Relaxed crystal structures

Sc4Os7Ge6 (Im-3m), relaxed in PBEsol:
{"group": "Im-3m", "cell": {"a": 8.088}, "sites": [["Sc", "8c", 0.25, 0.25, 0.25], ["Os", "2a", 0, 0, 0], ["Os", "12d", 0.25, 0, 0.5], ["Ge", "12e", 0.3053, 0, 0]]}

Tb4PdGa12 (Im-3m), relaxed in r2SCAN:
{"group": "Im-3m", "cell": {"a": 8.572}, "sites": [["Tb", "8c", 0.25, 0.25, 0.25], ["Pd", "2a", 0, 0, 0], ["Ga", "12d", 0.25, 0, 0.5], ["Ga", "12e", 0.297, 0, 0]]}

Tb4FeGa12 (Im-3m), relaxed in r2SCAN:
{"group": "Im-3m", "cell": {"a": 8.55}, "sites": [["Tb", "8c", 0.25, 0.25, 0.25], ["Fe", "2a", 0, 0, 0], ["Ga", "12d", 0.25, 0, 0.5], ["Ga", "12e", 0.289, 0, 0]]}
